Relaxed surfaces of Ni2Ir (Cmcm)

Miller indices refer to the conventional cell with roughly a = 3.6 Å, b = 11.0 Å, c = 3.7 Å. A slab's termination, or an adsorbate's site, needn't be the most stable one. Unless it was free, the lattice is the bulk crystal's, which may come from another functional.

A (110) slab (8 Ir and 16 Ni atoms, net moment 17.5 μB), relaxed in r2SCAN:
24
Lattice="3.6213 0 0 0 5.7562 0 0 0 27.4506" pbc="T T F"
Ni 0.905 2.132 7.305
Ni 2.716 3.766 7.89
Ir 0.905 5.432 8.268
Ir 2.716 1.466 8.773
Ni 0.905 3.191 9.482
Ni 2.716 4.944 10.02
Ni 0.905 0.879 10.565
Ni 2.716 2.56 11.118
Ir 0.905 4.295 11.723
Ir 2.716 0.333 12.322
Ni 0.905 2.041 12.854
Ni 2.716 3.721 13.423
Ni 0.905 5.526 14.027
Ni 2.716 1.45 14.597
Ir 0.905 3.158 15.128
Ir 2.716 4.953 15.727
Ni 0.905 0.931 16.333
Ni 2.716 2.612 16.886
Ni 0.905 4.303 17.431
Ni 2.716 0.3 17.968
Ir 0.905 2.025 18.678
Ir 2.716 3.815 19.182
Ni 0.905 5.482 19.561
Ni 2.716 1.359 20.145

A (131) slab (10 Ir and 20 Ni atoms, net moment 23.3 μB), relaxed in r2SCAN:
30
Lattice="5.114 0 0 -1.2894 6.6772 0 0 0 22.7294" pbc="T T F"
Ir 0.664 1.885 7.242
Ni 3.238 1.875 7.196
Ni -0.622 4.089 7.225
Ni 1.914 4.053 7.199
Ir 0.639 6.296 7.194
Ni 3.194 6.32 7.171
Ir 3.204 4.823 9.228
Ni 0.656 0.409 9.279
Ir 3.216 0.426 9.275
Ni 1.921 2.632 9.281
Ni 4.476 2.602 9.277
Ni 0.647 4.821 9.262
Ni 1.928 1.119 11.361
Ni 4.475 1.152 11.369
Ir 0.644 3.337 11.361
Ni 3.196 3.349 11.351
Ir -0.644 5.611 11.368
Ni 1.918 5.599 11.378
Ni 3.193 6.316 13.449
Ir 3.187 1.845 13.455
Ni 0.633 1.862 13.45
Ni -0.647 4.127 13.467
Ir 1.91 4.126 13.502
Ni 0.638 6.346 13.452
Ir 0.626 0.386 15.487
Ni 3.166 0.396 15.533
Ir 4.475 2.653 15.535
Ni 0.622 4.86 15.505
Ni 3.2 4.895 15.53
Ni 1.92 2.628 15.559

A (152) slab (16 Ir and 32 Ni atoms, net moment 36.5 μB), relaxed in r2SCAN:
48
Lattice="6.8006 0 0 0.011 8.0791 0 0 0 24.5349" pbc="T T F"
Ni 6.598 0.308 7.36
Ni 4.164 7.567 7.559
Ir 1.762 6.818 7.731
Ir 6.077 6.019 7.864
Ni 3.639 5.195 8.074
Ni 1.256 4.414 8.303
Ni 5.611 3.63 8.463
Ni 3.164 2.849 8.736
Ir 0.765 2.048 8.907
Ir 5.065 1.259 9.044
Ni 2.666 0.46 9.272
Ni 0.295 7.666 9.568
Ni 4.621 6.854 9.775
Ni 2.237 6.034 10.019
Ir 6.62 5.209 10.243
Ir 4.149 4.404 10.418
Ni 1.719 3.621 10.684
Ni 6.132 2.795 10.893
Ni 3.651 2.002 11.067
Ni 1.257 1.214 11.272
Ir 5.625 0.396 11.496
Ir 3.158 7.674 11.69
Ni 0.741 6.862 11.923
Ni 5.146 6.051 12.172
Ni 2.692 5.245 12.363
Ni 0.297 4.434 12.612
Ir 4.68 3.622 12.845
Ir 2.202 2.822 13.038
Ni 6.57 2.004 13.263
Ni 4.177 1.215 13.468
Ni 1.695 0.422 13.641
Ni 6.119 7.676 13.851
Ir 3.689 6.893 14.117
Ir 1.218 6.087 14.292
Ni 5.601 5.262 14.516
Ni 3.217 4.443 14.76
Ni 0.743 3.631 14.967
Ni 5.161 2.758 15.263
Ir 2.762 1.958 15.491
Ir 0.262 1.17 15.628
Ni 4.663 0.369 15.799
Ni 2.227 7.667 16.072
Ni 6.582 6.883 16.232
Ni 4.199 6.101 16.461
Ir 1.761 5.277 16.671
Ir 6.076 4.478 16.804
Ni 3.674 3.729 16.975
Ni 1.229 2.909 17.175

A (241) slab (16 Ir and 32 Ni atoms, net moment 37.2 μB), relaxed in r2SCAN:
48
Lattice="6.8006 0 0 2.898 7.5562 0 0 0 25.1941" pbc="T T F"
Ni 7.124 5.183 7.316
Ni 2.661 6.051 7.532
Ir 5.057 6.744 7.677
Ir 7.526 7.528 7.927
Ni 7.034 0.811 8.147
Ni 2.645 1.571 8.314
Ni 5.07 2.352 8.54
Ni 7.456 3.173 8.788
Ir 3.079 3.995 8.885
Ir 5.554 4.728 9.148
Ni 7.995 5.609 9.492
Ni 3.613 6.414 9.73
Ni 6.049 7.201 9.952
Ni 5.565 0.495 10.192
Ir 1.183 1.297 10.393
Ir 3.664 2.082 10.62
Ni 6.066 2.887 10.858
Ni 1.687 3.714 11.045
Ni 4.118 4.493 11.287
Ni 6.505 5.295 11.515
Ir 8.934 6.121 11.785
Ir 4.617 6.894 12.057
Ni 4.134 0.153 12.262
Ni 6.531 0.969 12.474
Ni 2.198 1.763 12.721
Ni 4.595 2.578 12.933
Ir 7.01 3.394 13.137
Ir 2.693 4.167 13.409
Ni 5.122 4.993 13.679
Ni 7.509 5.794 13.907
Ni 3.139 6.574 14.149
Ni 5.561 7.401 14.336
Ir 5.065 0.65 14.574
Ir 0.745 1.435 14.801
Ni 3.164 2.236 15.002
Ni 5.578 3.087 15.242
Ni 8.014 3.874 15.464
Ni 3.632 4.679 15.703
Ir 6.073 5.56 16.047
Ir 8.548 6.292 16.309
Ni 4.17 7.115 16.406
Ni 3.659 0.38 16.654
Ni 6.084 1.16 16.88
Ni 1.695 1.92 17.047
Ir 4.101 2.76 17.268
Ir 6.57 3.543 17.518
Ni 2.165 4.237 17.662
Ni 4.503 5.104 17.878

A (171) slab (16 Ir and 32 Ni atoms, net moment 35.8 μB), relaxed in r2SCAN:
48
Lattice="5.114 0 0 -1.304 10.4866 0 0 0 24.5928" pbc="T T F"
Ir 1.921 0.151 7.294
Ni 4.473 0.192 7.325
Ni -0.671 6.39 7.747
Ni 1.939 6.419 7.781
Ni 3.223 2.156 8.136
Ir 0.656 2.16 8.188
Ir 3.215 8.415 8.422
Ni 0.648 8.394 8.462
Ni 1.927 4.147 8.911
Ni 4.467 4.146 8.951
Ni -0.64 10.448 9.471
Ir 1.911 10.44 9.473
Ir 0.621 6.158 9.814
Ni 3.193 6.169 9.813
Ni 1.921 1.991 10.342
Ni 4.473 1.97 10.321
Ni 1.914 8.237 10.721
Ir -0.66 8.262 10.734
Ni 0.637 3.992 11.169
Ir 3.195 4.002 11.152
Ni 0.627 10.25 11.66
Ni 3.175 10.277 11.663
Ni -0.647 6.064 12.087
Ir 1.908 6.074 12.078
Ir 0.642 1.806 12.515
Ni 3.197 1.816 12.506
Ni 0.619 8.116 12.932
Ni 3.185 8.09 12.929
Ni 1.912 3.888 13.423
Ir 4.469 3.878 13.441
Ni -0.668 10.13 13.872
Ir 1.906 10.104 13.859
Ni 0.629 5.889 14.25
Ni 3.191 5.91 14.272
Ir 1.928 1.721 14.779
Ni 4.471 1.711 14.78
Ir -0.666 7.926 15.119
Ni 1.885 7.918 15.121
Ni 3.197 3.733 15.641
Ni 0.623 3.733 15.682
Ni 0.598 9.972 16.131
Ir 3.144 9.952 16.171
Ir 1.893 5.72 16.405
Ni -0.674 5.724 16.456
Ni 0.611 1.461 16.812
Ni 3.221 1.49 16.846
Ir 0.629 7.729 17.299
Ni 3.19 7.688 17.268

A (021) slab (8 Ir and 16 Ni atoms, net moment 17.7 μB), relaxed in r2SCAN:
24
Lattice="3.611 0 0 -1.8055 6.5566 0 0 0 25.9152" pbc="T T F"
Ni 0 0.173 7.365
Ni 0 2.738 7.828
Ir 0 5.215 8.248
Ir 1.806 1.272 8.611
Ni 1.806 3.765 9.154
Ni 1.806 6.24 9.705
Ni 0 2.254 10.187
Ni 0 4.745 10.714
Ir 1.806 0.714 11.212
Ir 1.806 3.281 11.687
Ni 1.806 5.796 12.207
Ni 0 1.718 12.721
Ni 0 4.283 13.194
Ni 1.806 0.205 13.708
Ir 1.806 2.719 14.228
Ir 1.806 5.286 14.703
Ni 0 1.255 15.202
Ni 0 3.746 15.728
Ni 0 6.317 16.21
Ni 1.806 2.235 16.762
Ir 1.806 4.729 17.304
Ir 0 0.785 17.667
Ni 0 3.263 18.087
Ni 0 5.827 18.55

A (010) slab (4 Ir and 8 Ni atoms, net moment 8.3 μB), relaxed in r2SCAN with the first 4 atoms held:
12
Lattice="3.611 0 0 0 3.6213 0 0 0 23.4816" pbc="T T F"
Ni 1.806 2.716 10.844
Ir 0 0.905 10.856
Ni 1.806 0.905 12.626
Ni 0 2.716 12.665
Ni 0 0.905 7.259
Ni 1.806 2.716 7.286
Ni 1.806 0.905 8.954
Ir 0 2.716 8.959
Ni 0 0.905 14.446
Ir 1.806 2.716 14.444
Ni 0 2.716 16.223
Ir 1.806 0.905 16.283

A (331) slab (20 Ir and 40 Ni atoms, net moment 46.4 μB), relaxed in r2SCAN:
60
Lattice="5.7562 0 0 -1.1326 11.3922 0 0 0 24.1487" pbc="T T F"
Ni 4.824 0.795 7.267
Ni 0.898 2.719 7.306
Ir 4.299 6.453 7.266
Ir 0.34 8.337 7.289
Ni 1.969 10.272 7.324
Ni 2.578 4.631 7.35
Ir 4.271 3.029 8.149
Ni 2.585 1.092 8.246
Ir 0.314 4.948 8.172
Ni 3.79 8.707 8.191
Ni -0.249 10.568 8.202
Ni 2.037 6.856 8.255
Ir 0.375 1.434 9.313
Ir 3.206 10.932 9.31
Ni 2.054 3.346 9.39
Ni 3.726 5.256 9.388
Ni -0.235 7.153 9.387
Ni 1.469 9.064 9.371
Ni 3.774 1.822 10.39
Ni -0.264 3.707 10.371
Ni 1.429 5.587 10.431
Ir 3.164 7.507 10.435
Ni 0.927 11.307 10.426
Ir -0.798 9.406 10.451
Ni 5.515 0.261 11.541
Ni 1.443 2.15 11.52
Ir 3.155 4.039 11.538
Ni 0.914 7.841 11.546
Ni 2.607 9.75 11.526
Ir 4.948 5.941 11.558
Ir 3.167 0.608 12.591
Ir 4.96 2.51 12.611
Ni 0.916 4.399 12.629
Ni 2.599 6.289 12.608
Ni 4.375 8.192 12.623
Ni 0.312 10.1 12.603
Ni 0.93 0.962 13.718
Ni 0.299 6.634 13.723
Ir 2.024 8.535 13.697
Ir 3.818 10.434 13.714
Ni 2.622 2.842 13.777
Ni 4.341 4.727 13.759
Ni 4.388 1.293 14.761
Ni 0.304 3.204 14.759
Ir 1.983 5.115 14.836
Ir 3.776 7.009 14.838
Ni -0.243 8.878 14.777
Ni 1.461 10.788 14.761
Ni -0.227 5.457 15.903
Ni 1.475 7.374 15.947
Ni -0.811 11.085 15.893
Ir 2.045 1.602 15.977
Ir 3.844 3.52 16
Ni 3.192 9.235 15.958
Ni 5.537 1.918 16.798
Ni 1.46 3.83 16.842
Ni -0.744 7.669 16.825
Ir 3.815 0.096 16.883
Ni 3.291 5.754 16.882
Ir 0.886 9.605 16.86

A (151) slab (14 Ir and 28 Ni atoms, net moment 30.9 μB), relaxed in r2SCAN with the first 14 atoms held:
42
Lattice="5.114 0 0 1.2603 8.4106 0 0 0 25.4375" pbc="T T F"
Ni 1.909 1.824 11.037
Ir 4.466 1.816 11.028
Ni 0.627 4.007 11.622
Ir 3.184 4.014 11.631
Ni 4.458 6.136 12.145
Ni 1.901 6.162 12.175
Ir 3.176 8.284 12.689
Ni 5.733 8.291 12.698
Ir 0.634 2.071 13.292
Ni 3.191 2.063 13.284
Ni 1.909 4.192 13.807
Ni 4.466 4.218 13.837
Ni 3.184 6.348 14.36
Ir 5.741 6.34 14.351
Ni 0.601 3.686 7.294
Ni 3.207 3.712 7.323
Ni 1.905 5.778 7.748
Ir 4.471 5.788 7.771
Ir 3.193 7.924 8.35
Ni 5.778 7.911 8.31
Ni 0.628 1.615 8.834
Ni 3.203 1.597 8.797
Ir 1.901 3.73 9.369
Ni 4.465 3.755 9.364
Ni 3.187 5.961 9.978
Ir 5.755 5.977 9.984
Ni 1.896 8.093 10.492
Ni 4.454 8.115 10.505
Ni 0.634 0.117 14.926
Ir 3.188 0.103 14.965
Ni 4.459 2.241 15.457
Ni 1.916 2.268 15.472
Ir 3.165 4.41 15.988
Ni 5.725 4.415 16.007
Ni 4.441 6.581 16.628
Ir 1.883 6.608 16.667
Ni 1.898 0.322 17.096
Ni 4.472 0.333 17.117
Ir 0.61 2.424 17.601
Ni 3.153 2.429 17.654
Ni 1.896 4.519 18.132
Ir 4.459 4.548 18.167

A (133) slab (20 Ir and 40 Ni atoms, net moment 46.2 μB), relaxed in r2SCAN:
60
Lattice="7.695 0 0 0.0697 8.5042 0 0 0 24.1691" pbc="T T F"
Ir 3.21 4.002 7.269
Ni 5.811 4.035 7.286
Ni 4.523 8.21 7.32
Ir 2.028 8.328 7.303
Ni 7.112 8.32 7.304
Ni 0.703 4.07 7.358
Ni 1.933 2.111 8.202
Ni 4.528 2.11 8.185
Ir 7.104 2.169 8.222
Ni 3.283 6.343 8.208
Ir 0.673 6.38 8.154
Ni 5.849 6.395 8.289
Ir 5.769 0.205 9.347
Ni 0.677 0.247 9.392
Ni 3.246 0.212 9.364
Ni 1.966 4.452 9.374
Ir 4.579 4.487 9.359
Ni 7.081 4.487 9.385
Ni 0.678 2.54 10.431
Ir 3.228 2.489 10.425
Ni 5.835 2.528 10.434
Ir 2.002 6.778 10.429
Ni 4.544 6.757 10.438
Ni 7.121 6.76 10.426
Ni 1.94 0.574 11.549
Ni 4.481 0.566 11.537
Ir 0.673 4.819 11.546
Ni 5.835 4.846 11.544
Ir 7.098 0.602 11.563
Ni 3.276 4.856 11.563
Ni 1.947 2.885 12.606
Ir 4.549 2.922 12.623
Ni 7.082 2.895 12.625
Ir 5.82 7.138 12.606
Ni 0.742 7.175 12.632
Ni 3.283 7.167 12.62
Ni 0.679 0.984 13.731
Ir 3.221 0.963 13.74
Ni 5.797 0.981 13.743
Ni 4.545 5.201 13.738
Ni 7.083 5.213 13.735
Ir 1.995 5.252 13.744
Ir 0.644 3.254 14.81
Ni 3.257 3.289 14.795
Ni 5.837 3.254 14.784
Ni 1.977 7.528 14.805
Ni 4.546 7.494 14.777
Ir 7.149 7.536 14.822
Ni 7.069 1.346 15.88
Ir 5.814 5.572 15.947
Ni 1.94 1.398 15.961
Ir 4.55 1.361 16.015
Ni 0.694 5.631 15.984
Ni 3.29 5.63 15.967
Ni 4.52 3.671 16.811
Ni 0.769 8.035 16.849
Ir 2.013 3.739 16.9
Ni 7.107 3.706 16.883
Ir 3.264 7.918 16.866
Ni 5.876 7.925 16.865
